Relaxed surfaces of BeTe (P63mc)

Miller indices refer to the conventional cell with roughly a = 4.0 Å, c = 6.6 Å. A slab's termination, or an adsorbate's site, needn't be the most stable one. Unless it was free, the lattice is the bulk crystal's, which may come from another functional.

A (11-20) slab (14 Be and 14 Te atoms), relaxed in r2SCAN+rVV10:
28
Lattice="6.57 0 0 0 6.8964 0 0 0 26.205" pbc="T T F"
Te 2.442 1.214 7.022
Te 5.727 5.682 7.022
Be 0.201 0.809 7.623
Be 3.486 6.087 7.623
Be 3.239 2.263 9.075
Te 5.701 2.317 9.129
Te 2.416 4.579 9.129
Be 6.524 4.633 9.075
Te 2.42 1.15 11.111
Be 6.535 1.151 11.128
Be 3.25 5.745 11.128
Te 5.705 5.746 11.111
Be 3.249 2.293 13.102
Te 5.702 2.305 13.102
Te 2.417 4.591 13.102
Be 6.534 4.603 13.102
Te 2.42 1.15 15.094
Be 6.535 1.151 15.077
Be 3.25 5.745 15.077
Te 5.705 5.746 15.094
Be 3.239 2.263 17.13
Te 5.701 2.317 17.076
Te 2.416 4.579 17.076
Be 6.524 4.633 17.13
Be 0.201 0.809 18.582
Be 3.486 6.087 18.582
Te 2.442 1.214 19.183
Te 5.727 5.682 19.183

A (21-30) slab (16 Be and 16 Te atoms), relaxed in r2SCAN+rVV10:
32
Lattice="6.57 0 0 0 10.5345 0 0 0 23.8175" pbc="T T F"
Te 2.44 8.325 7.019
Te 5.718 5.936 7.472
Be 0.211 8.024 7.685
Be 3.476 6.451 7.987
Te 2.459 1.55 8.297
Be 3.166 9.819 8.819
Be 0.24 1.333 8.938
Te 5.664 9.787 8.852
Te 2.408 5.238 9.741
Be 6.516 5.296 9.685
Be 3.222 2.941 10.122
Te 5.689 3.027 10.166
Te 2.399 9.027 11.032
Be 6.513 9.023 11.068
Be 3.237 6.767 11.472
Te 5.693 6.764 11.479
Te 2.408 2.266 12.338
Be 6.522 2.263 12.346
Be 3.228 0.006 12.75
Te 5.684 0.002 12.786
Te 2.404 6.002 13.651
Be 6.507 6.089 13.695
Be 3.231 3.733 14.133
Te 5.692 3.791 14.077
Be 3.525 7.696 14.88
Be 6.451 9.745 14.999
Te 2.379 9.777 14.966
Te 5.744 7.48 15.52
Be 0.191 2.578 15.83
Be 3.496 1.006 16.132
Te 2.433 3.093 16.346
Te 5.725 0.704 16.799

A (11-20) slab (20 Be and 20 Te atoms), relaxed in r2SCAN+rVV10 with the first 16 atoms held:
40
Lattice="6.57 0 0 0 6.8964 0 0 0 32.1774" pbc="T T F"
Be 3.285 2.299 13.102
Te 5.739 2.299 13.102
Be 0 4.598 13.102
Te 2.454 4.598 13.102
Be 0 1.149 15.093
Te 2.454 1.149 15.093
Be 3.285 5.747 15.093
Te 5.739 5.747 15.093
Be 3.285 2.299 17.084
Te 5.739 2.299 17.084
Be 0 4.598 17.084
Te 2.454 4.598 17.084
Be 0 1.149 19.075
Te 2.454 1.149 19.075
Be 3.285 5.747 19.075
Te 5.739 5.747 19.075
Te 2.48 1.215 7.024
Te 5.765 5.681 7.024
Be 0.239 0.808 7.624
Be 3.524 6.088 7.624
Be 3.276 2.263 9.076
Te 5.739 2.316 9.131
Te 2.454 4.58 9.131
Be 6.561 4.633 9.076
Be 0.003 1.149 11.128
Te 2.457 1.152 11.112
Be 3.288 5.748 11.128
Te 5.742 5.745 11.112
Be 3.288 2.299 21.049
Be 0.003 4.597 21.049
Te 5.742 2.296 21.065
Te 2.457 4.6 21.065
Te 2.454 1.132 23.047
Te 5.739 5.765 23.047
Be 6.561 1.185 23.101
Be 3.276 5.712 23.101
Be 3.524 2.64 24.554
Be 0.239 4.257 24.554
Te 5.765 2.233 25.154
Te 2.48 4.663 25.154

A (21-30) slab (24 Be and 24 Te atoms), relaxed in r2SCAN+rVV10 with the first 20 atoms held:
48
Lattice="6.57 0 0 0 10.5345 0 0 0 29.0308" pbc="T T F"
Be 3.285 6.772 11.474
Te 5.739 6.772 11.474
Be 0 2.257 12.343
Te 2.454 2.257 12.343
Be 3.285 0 12.778
Te 5.739 0 12.778
Be 0 6.02 13.647
Te 2.454 6.02 13.647
Be 3.285 3.762 14.081
Te 5.739 3.762 14.081
Be 0 9.782 14.95
Te 2.454 9.782 14.95
Be 3.285 7.525 15.384
Te 5.739 7.525 15.384
Be 0 3.01 16.253
Te 2.454 3.01 16.253
Be 3.285 0.752 16.688
Te 5.739 0.752 16.688
Be 0 6.772 17.556
Te 2.454 6.772 17.556
Te 2.492 8.326 7.023
Te 5.768 5.937 7.473
Be 0.262 8.025 7.685
Be 3.525 6.449 7.99
Te 2.509 1.552 8.301
Be 3.216 9.82 8.825
Be 0.29 1.337 8.938
Te 5.717 9.79 8.852
Te 2.456 5.239 9.745
Be 6.566 5.298 9.685
Be 3.268 2.942 10.129
Te 5.736 3.029 10.169
Te 2.457 9.033 11.038
Be 0.007 9.023 11.062
Be 3.292 4.521 17.969
Te 5.742 4.512 17.992
Be 6.553 0.068 18.902
Te 2.451 10.515 18.862
Be 3.281 8.247 19.346
Te 5.741 8.305 19.286
Be 3.575 1.673 20.093
Be 6.501 3.724 20.206
Te 2.432 3.754 20.179
Te 5.794 1.458 20.729
Be 0.24 7.095 21.041
Be 3.547 5.519 21.346
Te 2.483 7.607 21.557
Te 5.777 5.219 22.008
